Relaxed structures from a DFT study of atomic H adsorbed on Ru(0001) precovered with 1.3 dmbd per nm²

They can include metastable forms and reference structures, such as a clean host or a free molecule. Learned potentials proposed many of the starting structures, and made any amorphous part.

A slab (C12H21Ru100), relaxed in rev-vdW-DF2 with the first 50 atoms held:
133
Lattice="13.5531 0 0 -6.7765 11.7373 0 0 0 25" pbc="T T F"
Ru 0 1.565 6
Ru 2.711 1.565 6
Ru 5.421 1.565 6
Ru 8.132 1.565 6
Ru 10.842 1.565 6
Ru -1.355 3.912 6
Ru 1.355 3.912 6
Ru 4.066 3.912 6
Ru 6.777 3.912 6
Ru 9.487 3.912 6
Ru -2.711 6.26 6
Ru 0 6.26 6
Ru 2.711 6.26 6
Ru 5.421 6.26 6
Ru 8.132 6.26 6
Ru -4.066 8.607 6
Ru -1.355 8.607 6
Ru 1.355 8.607 6
Ru 4.066 8.607 6
Ru 6.776 8.607 6
Ru -5.421 10.955 6
Ru -2.711 10.955 6
Ru 0 10.955 6
Ru 2.711 10.955 6
Ru 5.421 10.955 6
Ru 1.355 0.782 8.138
Ru 4.066 0.782 8.138
Ru 6.777 0.782 8.138
Ru 9.487 0.782 8.138
Ru 12.198 0.782 8.138
Ru 0 3.13 8.138
Ru 2.711 3.13 8.138
Ru 5.421 3.13 8.138
Ru 8.132 3.13 8.138
Ru 10.843 3.13 8.138
Ru -1.355 5.477 8.138
Ru 1.355 5.477 8.138
Ru 4.066 5.477 8.138
Ru 6.777 5.477 8.138
Ru 9.487 5.477 8.138
Ru -2.711 7.825 8.138
Ru 0 7.825 8.138
Ru 2.711 7.825 8.138
Ru 5.421 7.825 8.138
Ru 8.132 7.825 8.138
Ru -4.066 10.172 8.138
Ru -1.355 10.172 8.138
Ru 1.355 10.172 8.138
Ru 4.066 10.172 8.138
Ru 6.777 10.172 8.138
Ru -0.001 10.952 10.232
Ru -0.004 1.571 10.272
Ru 2.705 1.569 10.253
Ru 5.43 1.557 10.279
Ru 8.127 1.567 10.272
Ru 10.848 1.567 10.277
Ru -1.354 3.913 10.27
Ru 1.351 3.911 10.278
Ru 4.061 3.92 10.27
Ru 6.789 3.913 10.282
Ru 9.488 3.913 10.284
Ru -2.716 6.266 10.27
Ru 0.005 6.259 10.278
Ru 2.712 6.263 10.271
Ru 5.427 6.263 10.259
Ru 8.128 6.266 10.274
Ru -4.067 8.607 10.275
Ru -1.365 8.597 10.268
Ru 1.358 8.61 10.285
Ru 4.08 8.601 10.275
Ru 6.771 8.605 10.266
Ru -5.414 10.971 10.274
Ru -2.711 10.96 10.292
Ru 2.709 10.955 10.282
Ru 5.414 10.961 10.271
Ru 1.338 0.817 12.332
Ru 9.524 0.798 12.335
Ru 12.202 0.786 12.339
Ru -0.01 3.129 12.339
Ru 8.166 3.14 12.334
Ru 10.838 3.133 12.34
Ru 2.692 3.155 12.337
Ru 5.407 3.166 12.34
Ru 6.785 5.444 12.336
Ru -1.37 5.476 12.337
Ru 4.043 5.489 12.316
Ru 9.51 5.457 12.332
Ru -2.672 7.8 12.33
Ru 2.705 7.837 12.347
Ru -1.364 10.139 12.347
Ru -4.068 10.191 12.349
Ru 1.387 10.181 12.349
Ru 4.036 10.197 12.325
Ru 6.796 10.229 12.338
Ru 6.804 0.766 12.436
Ru 1.365 5.462 12.358
Ru -0.014 7.793 12.351
Ru 5.396 7.826 12.429
Ru 8.133 7.846 12.407
Ru 4.078 0.804 12.454
H 1.339 7.046 13.438
C 4.315 2.236 14.149
C 8.002 9.319 14.124
C -0.169 11.041 14.093
H 5.167 3.01 14.248
H -1.023 10.265 14.227
H 7.118 10.008 14.324
C 6.216 0.648 14.504
C 4.729 0.893 14.523
C 7.834 7.926 14.546
H -4.649 9.815 14.542
H 3.418 2.653 14.643
H 7.01 5.207 14.586
C 6.483 7.359 14.615
C 5.288 8.143 14.599
H 0.742 10.61 14.563
H 5.34 9.211 14.831
H 4.392 7.659 14.999
H 5.324 5.591 15.086
C 6.364 5.943 15.127
H -3.654 7.768 15.16
H 9.024 6.233 15.252
H 8.127 1.141 15.404
H 6.951 2.467 15.449
C 8.923 7.318 15.403
H 2.842 0.362 15.452
C 7.06 1.375 15.531
H -2.706 10.808 15.519
C 3.917 0.159 15.571
H 6.707 5.898 16.178
H 8.716 7.498 16.476
H 4.219 0.49 16.583
H 6.757 1.08 16.554

A slab (C12H21Ru100), relaxed in rev-vdW-DF2 with the first 50 atoms held:
133
Lattice="13.5531 0 0 -6.7765 11.7373 0 0 0 25" pbc="T T F"
Ru 0 1.565 6
Ru 2.711 1.565 6
Ru 5.421 1.565 6
Ru 8.132 1.565 6
Ru 10.842 1.565 6
Ru -1.355 3.912 6
Ru 1.355 3.912 6
Ru 4.066 3.912 6
Ru 6.777 3.912 6
Ru 9.487 3.912 6
Ru -2.711 6.26 6
Ru 0 6.26 6
Ru 2.711 6.26 6
Ru 5.421 6.26 6
Ru 8.132 6.26 6
Ru -4.066 8.607 6
Ru -1.355 8.607 6
Ru 1.355 8.607 6
Ru 4.066 8.607 6
Ru 6.776 8.607 6
Ru -5.421 10.955 6
Ru -2.711 10.955 6
Ru 0 10.955 6
Ru 2.711 10.955 6
Ru 5.421 10.955 6
Ru 1.355 0.782 8.138
Ru 4.066 0.782 8.138
Ru 6.777 0.782 8.138
Ru 9.487 0.782 8.138
Ru 12.198 0.782 8.138
Ru 0 3.13 8.138
Ru 2.711 3.13 8.138
Ru 5.421 3.13 8.138
Ru 8.132 3.13 8.138
Ru 10.843 3.13 8.138
Ru -1.355 5.477 8.138
Ru 1.355 5.477 8.138
Ru 4.066 5.477 8.138
Ru 6.777 5.477 8.138
Ru 9.487 5.477 8.138
Ru -2.711 7.825 8.138
Ru 0 7.825 8.138
Ru 2.711 7.825 8.138
Ru 5.421 7.825 8.138
Ru 8.132 7.825 8.138
Ru -4.066 10.172 8.138
Ru -1.355 10.172 8.138
Ru 1.355 10.172 8.138
Ru 4.066 10.172 8.138
Ru 6.777 10.172 8.138
Ru -0.001 1.567 10.237
Ru 5.419 1.562 10.242
Ru 6.773 8.602 10.245
Ru 2.709 1.56 10.277
Ru 8.134 1.57 10.284
Ru 10.822 1.572 10.266
Ru -1.348 3.912 10.278
Ru 1.353 3.905 10.272
Ru 4.073 3.912 10.274
Ru 6.767 3.904 10.278
Ru 9.495 3.916 10.252
Ru -2.706 6.259 10.28
Ru 0.002 6.263 10.274
Ru 2.711 6.259 10.284
Ru 5.409 6.264 10.273
Ru 8.134 6.262 10.283
Ru -4.062 8.604 10.274
Ru -1.359 8.608 10.265
Ru 1.358 8.608 10.278
Ru 4.081 8.614 10.27
Ru 0.006 10.936 10.273
Ru -5.425 10.967 10.277
Ru -2.701 10.964 10.275
Ru 2.712 10.955 10.275
Ru 5.426 10.951 10.282
Ru 6.791 0.745 12.346
Ru 4.066 0.783 12.342
Ru 9.505 0.772 12.332
Ru 12.159 0.793 12.343
Ru 10.838 3.139 12.323
Ru 2.714 3.158 12.327
Ru -1.352 5.464 12.335
Ru 4.058 5.492 12.335
Ru 6.778 5.518 12.348
Ru 9.522 5.497 12.342
Ru -2.683 7.798 12.333
Ru 5.396 7.819 12.332
Ru 8.142 7.834 12.334
Ru -4.02 10.15 12.346
Ru -1.348 10.132 12.328
Ru 1.373 10.179 12.338
Ru 4.043 10.169 12.337
Ru 0 3.154 12.351
Ru 8.132 3.155 12.441
Ru 1.363 5.458 12.355
Ru -0.013 7.838 12.36
Ru 2.739 7.828 12.357
Ru 6.804 10.165 12.436
Ru 1.352 0.812 12.454
Ru 5.398 3.106 12.452
H 1.358 7.045 13.412
C -0.033 1.32 14.115
C 5.64 1.655 14.116
C 7.916 4.6 14.135
C -5.391 9.613 14.13
H 6.497 0.885 14.238
H 12.422 0.964 14.23
H 7.064 5.371 14.253
H -4.301 9.969 14.26
C 0.93 0.303 14.516
C 6.033 3.002 14.512
C 7.518 3.252 14.513
C 7.183 10.627 14.505
H 4.739 1.225 14.597
H 0.043 2.315 14.6
H 8.819 5.019 14.619
H 8.076 8.62 14.615
H 8.247 1.417 15.438
H 9.427 2.744 15.405
H 4.129 3.503 15.421
H 5.781 9.225 15.382
H 5.23 10.91 15.43
H 2.845 0.007 15.512
H 2.29 1.7 15.462
C 8.36 2.508 15.529
C 5.197 3.734 15.543
H 5.308 4.825 15.462
C 6.116 10.264 15.517
C 1.959 0.657 15.571
H 6.515 10.37 16.545
H 1.524 0.537 16.582
H 8.058 2.796 16.555
H 5.505 3.436 16.564

A slab (C12H21Ru100), relaxed in rev-vdW-DF2 with the first 50 atoms held:
133
Lattice="13.5531 0 0 -6.7765 11.7373 0 0 0 25" pbc="T T F"
Ru 0 1.565 6
Ru 2.711 1.565 6
Ru 5.421 1.565 6
Ru 8.132 1.565 6
Ru 10.842 1.565 6
Ru -1.355 3.912 6
Ru 1.355 3.912 6
Ru 4.066 3.912 6
Ru 6.777 3.912 6
Ru 9.487 3.912 6
Ru -2.711 6.26 6
Ru 0 6.26 6
Ru 2.711 6.26 6
Ru 5.421 6.26 6
Ru 8.132 6.26 6
Ru -4.066 8.607 6
Ru -1.355 8.607 6
Ru 1.355 8.607 6
Ru 4.066 8.607 6
Ru 6.776 8.607 6
Ru -5.421 10.955 6
Ru -2.711 10.955 6
Ru 0 10.955 6
Ru 2.711 10.955 6
Ru 5.421 10.955 6
Ru 1.355 0.782 8.138
Ru 4.066 0.782 8.138
Ru 6.777 0.782 8.138
Ru 9.487 0.782 8.138
Ru 12.198 0.782 8.138
Ru 0 3.13 8.138
Ru 2.711 3.13 8.138
Ru 5.421 3.13 8.138
Ru 8.132 3.13 8.138
Ru 10.843 3.13 8.138
Ru -1.355 5.477 8.138
Ru 1.355 5.477 8.138
Ru 4.066 5.477 8.138
Ru 6.777 5.477 8.138
Ru 9.487 5.477 8.138
Ru -2.711 7.825 8.138
Ru 0 7.825 8.138
Ru 2.711 7.825 8.138
Ru 5.421 7.825 8.138
Ru 8.132 7.825 8.138
Ru -4.066 10.172 8.138
Ru -1.355 10.172 8.138
Ru 1.355 10.172 8.138
Ru 4.066 10.172 8.138
Ru 6.777 10.172 8.138
Ru 9.478 3.913 10.228
Ru -0.004 1.565 10.273
Ru 2.712 1.566 10.268
Ru 5.417 1.561 10.273
Ru 8.142 1.561 10.284
Ru 10.849 1.567 10.27
Ru -1.361 3.906 10.281
Ru 1.367 3.905 10.29
Ru 4.066 3.905 10.265
Ru 6.764 3.915 10.28
Ru -2.715 6.255 10.274
Ru 0.003 6.259 10.276
Ru 2.712 6.254 10.261
Ru 5.419 6.26 10.269
Ru 8.134 6.261 10.282
Ru -4.066 8.607 10.276
Ru -1.357 8.604 10.272
Ru 1.357 8.607 10.279
Ru 4.066 8.607 10.274
Ru 6.781 8.603 10.272
Ru -5.424 10.944 10.268
Ru 5.415 10.948 10.272
Ru -2.713 10.953 10.274
Ru -0.005 10.956 10.258
Ru 2.711 10.959 10.278
Ru 1.323 0.734 12.338
Ru 6.782 0.763 12.317
Ru 12.232 0.762 12.331
Ru -0.009 3.147 12.323
Ru 5.446 3.143 12.329
Ru 8.102 3.139 12.333
Ru -1.324 5.492 12.326
Ru 1.341 5.478 12.332
Ru 4.069 5.505 12.321
Ru 6.748 5.507 12.326
Ru -2.698 7.816 12.333
Ru 5.424 7.817 12.337
Ru 8.138 7.82 12.335
Ru -1.334 10.147 12.327
Ru 4.088 10.141 12.326
Ru 6.747 10.13 12.331
Ru 4.06 0.768 12.41
Ru 2.697 3.146 12.436
Ru 10.851 3.119 12.416
Ru 9.495 5.495 12.357
Ru -0.023 7.812 12.37
Ru 2.728 7.803 12.365
Ru -4.075 10.137 12.36
Ru 1.338 10.161 12.353
Ru 9.481 0.733 12.462
H 1.363 8.591 13.425
C 2.709 0.124 14.11
C 9.484 3.707 14.081
H 1.667 0.543 14.307
H 8.413 3.322 14.255
C 3.822 0.971 14.55
C 10.547 2.807 14.536
H 9.526 4.735 14.513
H -4.049 10.827 14.527
C 8.967 0.782 14.604
C 10.278 1.353 14.599
C 3.633 2.424 14.627
H 5.753 3.049 14.638
C 2.353 3.062 14.604
H 12.376 0.666 14.655
H 8.098 1.413 14.812
H 1.458 2.474 14.828
H 2.315 4.077 15.011
H 2.101 11.508 15.011
H 4.581 4.309 15.127
H 4.381 11.163 15.071
C 11.394 0.496 15.154
C 4.79 3.233 15.167
H -1.792 10.997 15.172
H 5.867 0.791 15.294
H -0.979 2.893 15.345
H -1.811 4.454 15.262
C 4.879 0.327 15.421
C 11.597 3.383 15.464
H 11.557 0.735 16.222
H 4.974 2.952 16.222
H 4.6 0.407 16.489
H 11.285 3.267 16.52

A slab (C12H21Ru100), relaxed in rev-vdW-DF2 with the first 50 atoms held:
133
Lattice="13.5531 0 0 -6.7765 11.7373 0 0 0 25" pbc="T T F"
Ru 0 1.565 6
Ru 2.711 1.565 6
Ru 5.421 1.565 6
Ru 8.132 1.565 6
Ru 10.842 1.565 6
Ru -1.355 3.912 6
Ru 1.355 3.912 6
Ru 4.066 3.912 6
Ru 6.777 3.912 6
Ru 9.487 3.912 6
Ru -2.711 6.26 6
Ru 0 6.26 6
Ru 2.711 6.26 6
Ru 5.421 6.26 6
Ru 8.132 6.26 6
Ru -4.066 8.607 6
Ru -1.355 8.607 6
Ru 1.355 8.607 6
Ru 4.066 8.607 6
Ru 6.776 8.607 6
Ru -5.421 10.955 6
Ru -2.711 10.955 6
Ru 0 10.955 6
Ru 2.711 10.955 6
Ru 5.421 10.955 6
Ru 1.355 0.782 8.138
Ru 4.066 0.782 8.138
Ru 6.777 0.782 8.138
Ru 9.487 0.782 8.138
Ru 12.198 0.782 8.138
Ru 0 3.13 8.138
Ru 2.711 3.13 8.138
Ru 5.421 3.13 8.138
Ru 8.132 3.13 8.138
Ru 10.843 3.13 8.138
Ru -1.355 5.477 8.138
Ru 1.355 5.477 8.138
Ru 4.066 5.477 8.138
Ru 6.777 5.477 8.138
Ru 9.487 5.477 8.138
Ru -2.711 7.825 8.138
Ru 0 7.825 8.138
Ru 2.711 7.825 8.138
Ru 5.421 7.825 8.138
Ru 8.132 7.825 8.138
Ru -4.066 10.172 8.138
Ru -1.355 10.172 8.138
Ru 1.355 10.172 8.138
Ru 4.066 10.172 8.138
Ru 6.777 10.172 8.138
Ru -0.016 1.564 10.278
Ru 2.715 1.563 10.267
Ru 5.418 1.571 10.265
Ru 8.13 1.565 10.273
Ru 10.84 1.563 10.267
Ru -1.361 3.912 10.275
Ru 1.354 3.915 10.272
Ru 4.066 3.911 10.276
Ru 6.779 3.915 10.287
Ru 9.488 3.912 10.273
Ru 2.708 6.247 10.261
Ru -2.71 6.258 10.275
Ru -0.005 6.258 10.277
Ru 5.42 6.273 10.285
Ru 8.129 6.262 10.265
Ru -4.069 8.609 10.275
Ru -1.356 8.608 10.28
Ru 1.351 8.609 10.264
Ru 4.071 8.605 10.267
Ru 6.772 8.61 10.27
Ru -5.419 10.95 10.282
Ru -2.707 10.966 10.283
Ru -0.004 10.959 10.273
Ru 2.71 10.951 10.274
Ru 5.415 10.951 10.267
Ru 1.3 0.781 12.339
Ru 6.803 0.776 12.324
Ru 9.473 0.822 12.331
Ru 12.155 0.796 12.329
Ru 8.149 3.126 12.336
Ru 10.84 3.125 12.336
Ru 5.458 3.154 12.337
Ru 1.356 5.508 12.326
Ru 4.058 5.476 12.322
Ru 6.791 5.468 12.331
Ru 9.473 5.471 12.338
Ru 2.66 7.801 12.338
Ru 8.16 7.809 12.326
Ru -4.053 10.137 12.324
Ru -1.338 10.164 12.332
Ru 6.807 10.187 12.336
Ru 4.079 0.756 12.43
Ru -0.034 3.131 12.354
Ru 2.697 3.128 12.408
Ru -1.361 5.466 12.358
Ru -2.734 7.837 12.356
Ru -0.022 7.81 12.357
Ru 5.431 7.795 12.432
Ru 1.318 10.181 12.357
Ru 4.054 10.167 12.405
H -1.371 7.044 13.437
C 1.477 2.281 14.121
C 2.82 9.315 14.112
H 1.319 1.169 14.317
H 2.665 8.205 14.315
H 0.595 2.818 14.538
C 2.772 2.818 14.546
H 1.933 9.848 14.524
C 4.109 9.866 14.542
C 3.841 0.497 14.599
C 3.933 1.923 14.614
H 5.548 3.444 14.583
C 5.2 7.555 14.605
C 5.278 8.983 14.614
H 6.879 10.511 14.563
H 2.887 0.014 14.83
H 4.248 7.072 14.84
H 6.068 7.026 15.01
H -2.073 11.694 15
H 6.046 1.797 15.087
C 5.223 2.521 15.126
H 7.39 8.875 15.098
C 6.563 9.595 15.123
H 11.746 0.011 15.244
H 1.891 4.69 15.167
H 3.202 11.725 15.164
H 3.663 4.674 15.27
C 2.761 4.06 15.411
C 4.085 11.112 15.401
H 5.093 2.847 16.175
H 6.426 9.938 16.166
H 2.701 3.785 16.481
H 4.043 10.841 16.474
